Relaxed structures from a DFT study of N at the coincidence interface of Ru(0001) with bcc Ta(110)

They can include metastable forms and reference structures, such as a clean host or a free molecule. Learned potentials proposed many of the starting structures, and made any amorphous part.

A slab (NRu84Ta40), relaxed in r2SCAN with the first 22 atoms held:
125
Lattice="-4.0563 7.0257 0 -6.7605 -7.0257 0 0 0 34.99" pbc="T T F"
Ta -5.84 -5.061 13.443
Ta -4.488 1.965 13.443
Ta -6.482 -2.196 13.49
Ta -9.472 -0.865 13.47
Ta -4.063 -0.865 13.47
Ta -7.08 0.648 13.472
Ta -1.671 0.648 13.472
Ta -7.491 3.42 13.483
Ta -2.083 3.42 13.483
Ta -5.131 4.83 13.49
Ru -6.695 -4.581 15.737
Ru -5.344 2.445 15.737
Ru -5.197 -2.349 15.753
Ru -7.977 -2.241 15.77
Ru -2.569 -2.241 15.77
Ru -6.494 -0.021 15.8
Ru -1.085 -0.021 15.8
Ru -9.255 0.135 15.776
Ru -3.846 0.135 15.776
Ru -7.994 2.344 15.776
Ru -2.585 2.344 15.776
Ru -3.846 4.677 15.753
N -3.178 -2.939 5.464
Ta -4.937 -2.935 6.421
Ta -2.481 -1.299 6.372
Ta -6.084 2.763 6.415
Ta -7.439 -4.328 6.477
Ta -7.899 -1.542 6.509
Ta -5.489 -0.108 6.502
Ta -8.473 1.232 6.53
Ta -3.143 1.452 6.472
Ta -3.591 4.196 6.513
Ta -4.065 6.989 6.476
Ta -4.019 -0.797 8.741
Ta -1.596 0.614 8.73
Ta -5.125 4.837 8.734
Ta -5.917 -5.021 8.762
Ta -3.484 -3.612 8.788
Ta -6.455 -2.214 8.783
Ta -9.423 -0.81 8.776
Ta -6.988 0.587 8.775
Ta -4.574 2.024 8.772
Ta -2.131 3.416 8.776
Ta -7.388 -4.326 11.097
Ta -4.979 -2.909 11.106
Ta -7.942 -1.527 11.121
Ta -2.536 -1.514 11.091
Ta -5.522 -0.102 11.105
Ta -0.124 -0.099 11.109
Ta -8.488 1.294 11.118
Ta -3.082 1.31 11.104
Ta -6.039 2.703 11.09
Ta -3.641 4.129 11.105
Ru -6.587 -6.181 17.916
Ru -5.257 -3.865 17.904
Ru -7.969 -3.841 17.913
Ru -9.303 -1.495 17.91
Ru -6.586 -1.53 17.915
Ru -3.895 -1.495 17.91
Ru -7.917 0.822 17.933
Ru -5.234 0.844 17.915
Ru -2.508 0.821 17.933
Ru -6.617 3.185 17.912
Ru -3.905 3.16 17.905
Ru -5.233 5.496 17.915
Ru -6.601 -4.624 20.021
Ru -7.949 -2.289 20.017
Ru -5.237 -2.295 20.016
Ru -2.54 -2.289 20.018
Ru -6.585 0.045 20.026
Ru -1.176 0.045 20.026
Ru -9.294 0.054 20.022
Ru -3.885 0.054 20.022
Ru -7.949 2.393 20.019
Ru -5.249 2.402 20.021
Ru -2.541 2.393 20.02
Ru -3.885 4.731 20.015
Ru -6.592 -6.192 22.156
Ru -7.946 -3.852 22.162
Ru -5.242 -3.851 22.162
Ru -9.298 -1.508 22.159
Ru -6.592 -1.51 22.156
Ru -3.89 -1.508 22.158
Ru -7.944 0.832 22.158
Ru -5.24 0.834 22.156
Ru -2.536 0.832 22.158
Ru -6.594 3.173 22.162
Ru -3.89 3.175 22.162
Ru -5.24 5.515 22.156
Ru -6.593 -4.631 24.306
Ru -7.945 -2.289 24.304
Ru -5.24 -2.288 24.304
Ru -2.536 -2.289 24.304
Ru -9.296 0.053 24.305
Ru -6.593 0.053 24.305
Ru -3.888 0.053 24.304
Ru -1.185 0.053 24.305
Ru -7.945 2.395 24.305
Ru -5.241 2.395 24.306
Ru -2.537 2.395 24.305
Ru -3.888 4.738 24.304
Ru -6.594 -6.192 26.437
Ru -7.946 -3.85 26.439
Ru -5.241 -3.85 26.438
Ru -9.297 -1.507 26.44
Ru -6.593 -1.509 26.44
Ru -3.889 -1.507 26.44
Ru -7.945 0.834 26.44
Ru -5.242 0.834 26.437
Ru -2.537 0.834 26.44
Ru -6.594 3.176 26.439
Ru -3.889 3.175 26.438
Ru -5.241 5.517 26.44
Ru -6.593 -4.63 28.483
Ru -7.946 -2.289 28.483
Ru -5.242 -2.288 28.483
Ru -2.537 -2.289 28.483
Ru -9.3 0.053 28.483
Ru -6.594 0.052 28.483
Ru -3.891 0.053 28.483
Ru -1.186 0.052 28.483
Ru -7.946 2.394 28.483
Ru -5.241 2.396 28.483
Ru -2.537 2.394 28.483
Ru -3.89 4.738 28.483

A slab (NRu84Ta40), relaxed in r2SCAN with the first 22 atoms held:
125
Lattice="-4.0563 7.0257 0 -6.7605 -7.0257 0 0 0 34.99" pbc="T T F"
Ta -5.84 -5.061 13.443
Ta -4.488 1.965 13.443
Ta -6.482 -2.196 13.49
Ta -9.472 -0.865 13.47
Ta -4.063 -0.865 13.47
Ta -7.08 0.648 13.472
Ta -1.671 0.648 13.472
Ta -7.491 3.42 13.483
Ta -2.083 3.42 13.483
Ta -5.131 4.83 13.49
Ru -6.695 -4.581 15.737
Ru -5.344 2.445 15.737
Ru -5.197 -2.349 15.753
Ru -7.977 -2.241 15.77
Ru -2.569 -2.241 15.77
Ru -6.494 -0.021 15.8
Ru -1.085 -0.021 15.8
Ru -9.255 0.135 15.776
Ru -3.846 0.135 15.776
Ru -7.994 2.344 15.776
Ru -2.585 2.344 15.776
Ru -3.846 4.677 15.753
N -5.11 4.813 6.226
Ta -2.859 -1.369 6.444
Ta -8.491 1.302 6.424
Ta -3.304 3.971 6.439
Ta -7.353 -4.36 6.457
Ta -5.043 -2.96 6.482
Ta -7.883 -1.461 6.487
Ta -5.571 -0.064 6.456
Ta -3.081 1.301 6.466
Ta -6.037 2.818 6.521
Ta -4.184 6.808 6.523
Ta -5.908 -5.051 8.74
Ta -7.013 0.63 8.74
Ta -5.111 4.815 8.712
Ta -3.504 -3.588 8.754
Ta -6.463 -2.211 8.796
Ta -9.421 -0.832 8.759
Ta -4.102 -0.768 8.825
Ta -1.601 0.577 8.763
Ta -4.56 2.027 8.763
Ta -2.063 3.373 8.82
Ta -7.378 -4.338 11.094
Ta -4.979 -2.899 11.113
Ta -7.947 -1.521 11.115
Ta -2.53 -1.521 11.109
Ta -5.54 -0.084 11.112
Ta -0.121 -0.119 11.093
Ta -8.488 1.305 11.107
Ta -3.08 1.304 11.118
Ta -6.038 2.722 11.076
Ta -3.636 4.125 11.107
Ru -6.587 -6.182 17.916
Ru -5.257 -3.866 17.905
Ru -7.969 -3.842 17.913
Ru -9.303 -1.495 17.91
Ru -6.585 -1.531 17.916
Ru -3.896 -1.496 17.911
Ru -7.917 0.821 17.934
Ru -5.235 0.844 17.916
Ru -2.508 0.82 17.933
Ru -6.617 3.184 17.913
Ru -3.905 3.16 17.904
Ru -5.234 5.495 17.915
Ru -6.601 -4.625 20.021
Ru -7.949 -2.289 20.017
Ru -5.237 -2.296 20.016
Ru -2.541 -2.289 20.018
Ru -6.585 0.045 20.026
Ru -1.177 0.044 20.026
Ru -9.294 0.053 20.022
Ru -3.886 0.053 20.022
Ru -7.949 2.392 20.02
Ru -5.249 2.401 20.021
Ru -2.541 2.392 20.02
Ru -3.885 4.73 20.016
Ru -6.592 -6.193 22.157
Ru -7.946 -3.853 22.162
Ru -5.243 -3.852 22.162
Ru -9.299 -1.509 22.159
Ru -6.592 -1.511 22.156
Ru -3.89 -1.509 22.159
Ru -7.945 0.831 22.158
Ru -5.24 0.833 22.156
Ru -2.536 0.831 22.158
Ru -6.594 3.173 22.162
Ru -3.89 3.174 22.162
Ru -5.24 5.514 22.156
Ru -6.594 -4.632 24.306
Ru -7.945 -2.29 24.304
Ru -5.241 -2.289 24.304
Ru -2.537 -2.29 24.304
Ru -9.297 0.052 24.305
Ru -6.593 0.052 24.305
Ru -3.888 0.052 24.305
Ru -1.185 0.052 24.305
Ru -7.946 2.394 24.305
Ru -5.242 2.394 24.306
Ru -2.537 2.394 24.305
Ru -3.889 4.737 24.304
Ru -6.594 -6.193 26.437
Ru -7.946 -3.851 26.44
Ru -5.241 -3.852 26.438
Ru -9.297 -1.509 26.44
Ru -6.593 -1.51 26.44
Ru -3.889 -1.509 26.44
Ru -7.946 0.833 26.44
Ru -5.242 0.833 26.437
Ru -2.538 0.832 26.44
Ru -6.594 3.174 26.44
Ru -3.889 3.174 26.438
Ru -5.241 5.516 26.44
Ru -6.594 -4.632 28.483
Ru -7.946 -2.29 28.483
Ru -5.242 -2.289 28.483
Ru -2.538 -2.29 28.483
Ru -9.3 0.051 28.483
Ru -6.595 0.051 28.483
Ru -3.892 0.051 28.483
Ru -1.186 0.051 28.483
Ru -7.946 2.393 28.483
Ru -5.242 2.394 28.483
Ru -2.538 2.393 28.483
Ru -3.89 4.736 28.483

A slab (NRu84Ta40), relaxed in r2SCAN with the first 22 atoms held:
125
Lattice="-4.0563 7.0257 0 -6.7605 -7.0257 0 0 0 34.99" pbc="T T F"
Ta -5.84 -5.061 13.443
Ta -4.488 1.965 13.443
Ta -6.482 -2.196 13.49
Ta -9.472 -0.865 13.47
Ta -4.063 -0.865 13.47
Ta -7.08 0.648 13.472
Ta -1.671 0.648 13.472
Ta -7.491 3.42 13.483
Ta -2.083 3.42 13.483
Ta -5.131 4.83 13.49
Ru -6.695 -4.581 15.737
Ru -5.344 2.445 15.737
Ru -5.197 -2.349 15.753
Ru -7.977 -2.241 15.77
Ru -2.569 -2.241 15.77
Ru -6.494 -0.021 15.8
Ru -1.085 -0.021 15.8
Ru -9.255 0.135 15.776
Ru -3.846 0.135 15.776
Ru -7.994 2.344 15.776
Ru -2.585 2.344 15.776
Ru -3.846 4.677 15.753
Ta -7.412 -4.319 6.498
Ta -4.973 -2.914 6.498
Ta -7.949 -1.505 6.504
Ta -2.54 -1.505 6.504
Ta -5.511 -0.104 6.498
Ta -0.103 -0.104 6.498
Ta -8.49 1.303 6.501
Ta -3.082 1.303 6.501
Ta -6.06 2.707 6.498
Ta -3.621 4.112 6.498
Ta -5.918 -5.018 8.764
Ta -3.484 -3.614 8.759
Ta -6.462 -2.211 8.764
Ta -9.44 -0.806 8.764
Ta -4.031 -0.805 8.764
Ta -7.002 0.598 8.764
Ta -1.593 0.598 8.764
Ta -4.566 2.008 8.764
Ta -2.132 3.412 8.759
Ta -5.11 4.815 8.764
Ta -7.392 -4.325 11.089
Ta -4.983 -2.902 11.107
Ta -7.943 -1.518 11.108
Ta -2.534 -1.518 11.108
Ta -5.527 -0.098 11.108
Ta -0.119 -0.097 11.108
Ta -8.488 1.305 11.11
Ta -3.08 1.305 11.11
Ta -6.04 2.7 11.09
Ta -3.631 4.124 11.107
Ru -6.588 -6.182 17.916
Ru -5.258 -3.866 17.894
Ru -7.97 -3.843 17.914
Ru -9.304 -1.497 17.913
Ru -6.586 -1.531 17.916
Ru -3.896 -1.497 17.912
Ru -7.918 0.821 17.934
Ru -5.236 0.843 17.916
Ru -2.509 0.821 17.933
Ru -6.619 3.183 17.914
Ru -3.906 3.159 17.904
Ru -5.233 5.495 17.916
Ru -6.602 -4.625 20.028
Ru -7.95 -2.29 20.014
Ru -5.238 -2.296 20.023
Ru -2.542 -2.29 20.014
Ru -6.585 0.044 20.029
Ru -1.179 0.045 20.027
Ru -9.295 0.052 20.019
Ru -3.888 0.051 20.022
Ru -7.95 2.392 20.026
Ru -5.252 2.399 20.021
Ru -2.541 2.391 20.019
Ru -3.887 4.728 20.016
Ru -6.596 -6.195 22.161
Ru -7.95 -3.855 22.167
Ru -5.244 -3.853 22.151
Ru -9.301 -1.511 22.155
Ru -6.593 -1.512 22.162
Ru -3.892 -1.508 22.165
Ru -7.944 0.831 22.162
Ru -5.242 0.831 22.158
Ru -2.539 0.831 22.157
Ru -6.595 3.17 22.168
Ru -3.893 3.17 22.161
Ru -5.243 5.514 22.154
Ru -6.597 -4.635 24.309
Ru -7.947 -2.291 24.286
Ru -5.242 -2.288 24.307
Ru -2.54 -2.291 24.29
Ru -9.299 0.05 24.285
Ru -6.599 0.048 24.313
Ru -3.89 0.048 24.311
Ru -1.186 0.052 24.306
Ru -7.945 2.392 24.309
Ru -5.246 2.393 24.312
Ru -2.538 2.393 24.308
Ru -3.892 4.734 24.296
Ru -6.597 -6.193 26.447
Ru -7.945 -3.854 26.45
Ru -5.245 -3.85 26.388
Ru -9.308 -1.515 26.431
Ru -5.246 0.83 26.433
Ru -2.538 0.835 26.44
Ru -3.89 3.169 26.436
Ru -5.239 5.518 26.434
Ru -6.587 -1.512 26.452
Ru -3.897 -1.512 26.459
Ru -7.948 0.836 26.452
Ru -6.601 3.17 26.456
Ru -6.669 -4.671 28.549
Ru -8.008 -2.26 28.473
Ru -2.482 -2.26 28.475
Ru -9.308 -0.025 28.473
Ru -3.898 0.047 28.489
Ru -6.599 0.051 28.495
Ru -1.181 0.053 28.49
Ru -5.263 2.386 28.49
Ru -2.519 2.409 28.492
Ru -3.896 4.732 28.482
Ru -5.24 -2.202 28.554
Ru -7.871 2.354 28.552
N -5.243 -3.851 29.521
